Relaxed structures from a DFT study of one H2O molecule in amorphous Sc2O3

They can include metastable forms, forms that only their symmetry keeps from distorting, and reference structures, such as a clean host or a free molecule. Many lattices were held, and may come from another functional. Learned potentials proposed many of the starting structures, and made any amorphous part.

A cell of the film (63 O and 42 Sc atoms), relaxed in r2SCAN+rVV10:
105
Lattice="10.5158 -0.1217 0.1076 -0.1169 10.9797 0.0817 0.1047 0.0824 10.8449" pbc="T T T"
Sc 0.894 6.813 0.19
O 5.042 7.863 0.302
O 3.884 1.452 0.445
O 6.131 10.66 0.818
O 7.864 8.054 0.92
O 3.496 9.948 0.944
Sc 10.189 1.29 1.092
O 8.196 5.344 1.134
Sc 6.743 3.817 1.274
Sc 9.845 4.161 1.331
O -0.04 8.361 1.305
O 5.555 5.504 1.444
O 2.604 6.852 1.382
Sc 2.626 2.802 1.508
O 8.887 10.61 1.467
O 8.466 2.599 1.825
O 1.214 0.223 1.888
Sc 4.775 0.508 2.031
O 0.161 5.872 2.051
Sc 3.901 8.396 2.096
O 0.609 2.978 2.209
Sc 7.189 9.549 2.237
Sc 8.912 6.891 2.314
O 5.866 2.417 2.438
O 3.24 4.289 2.769
Sc 10.362 9.711 2.8
O 3.357 1.622 3.087
Sc 2.069 5.872 3.121
O 5.799 8.335 3.08
Sc 5.504 6.312 3.33
O 3.839 10.029 3.41
O 6.501 -0.025 3.46
Sc 7.624 1.66 3.506
O 8.694 8.669 3.501
O 7.519 6.218 3.821
O 3.521 7.184 3.81
Sc 4.544 3.12 3.897
O 9.42 0.773 4.053
Sc 0.116 2.651 4.141
Sc 2.456 0.131 4.18
O 0.927 9.626 4.447
O 9.23 3.954 4.575
O 5.353 4.835 4.638
O 1.034 6.69 4.676
Sc 5.274 9.827 4.898
O 6.825 2.666 5.044
O 1.27 3.906 5.236
Sc 7.994 7.817 5.19
O 1.182 1.273 5.269
Sc 7.442 4.704 5.332
Sc 2.28 8.151 5.339
O 3.825 2.787 5.69
Sc 10.452 5.207 5.701
O 3.378 10.087 5.917
Sc 9.983 10.655 5.881
O 6.275 8.396 5.983
O 8.726 6.251 6.179
O 5.99 0.113 6.389
Sc 2.06 2.584 6.622
Sc 4.437 4.573 6.556
O 8.903 8.963 6.633
O 3.75 6.687 6.726
Sc 6.935 1.895 6.859
O 6.276 5.562 6.898
O 8.63 0.655 7.026
O 1.378 8.047 7.099
O 8.158 3.492 7.491
O 0.536 10.799 7.452
O 0.131 5.57 7.644
Sc 5.479 7.331 7.625
O 2.743 4.35 7.735
Sc 7.293 9.835 7.701
Sc 4.132 10.955 7.664
O 5.473 3.186 7.768
Sc 2.094 6.296 7.84
Sc 9.203 7.085 8.043
O 0.497 2.738 8.071
O 5.256 9.254 8.302
O 3.155 1.711 8.373
Sc 6.738 4.524 8.573
Sc 1.269 9.386 8.565
Sc 9.995 0.839 8.651
Sc 9.617 4.001 8.815
O 7.472 7.951 8.782
O 5.821 0.753 9.078
O 8.339 5.578 9.303
O 3.024 10.095 9.26
Sc 1.88 3.522 9.443
O 5.496 6 9.376
Sc 4.663 2.431 9.544
O 8.247 10.549 9.481
O 10.411 7.896 9.585
O 2.514 6.789 9.673
O 0.377 10.706 10.091
O 9.232 2.102 10.154
O 6.548 3.134 10.318
Sc 4.934 9.726 10.264
Sc 7.384 1.079 10.391
O 0.444 4.795 10.353
O 3.483 4.028 10.615
Sc 7.032 6.826 10.564
Sc 9.368 9.293 10.719
Sc 2.362 0.248 10.801
O 1.465 2.126 10.801
Sc 4.076 6.031 10.86
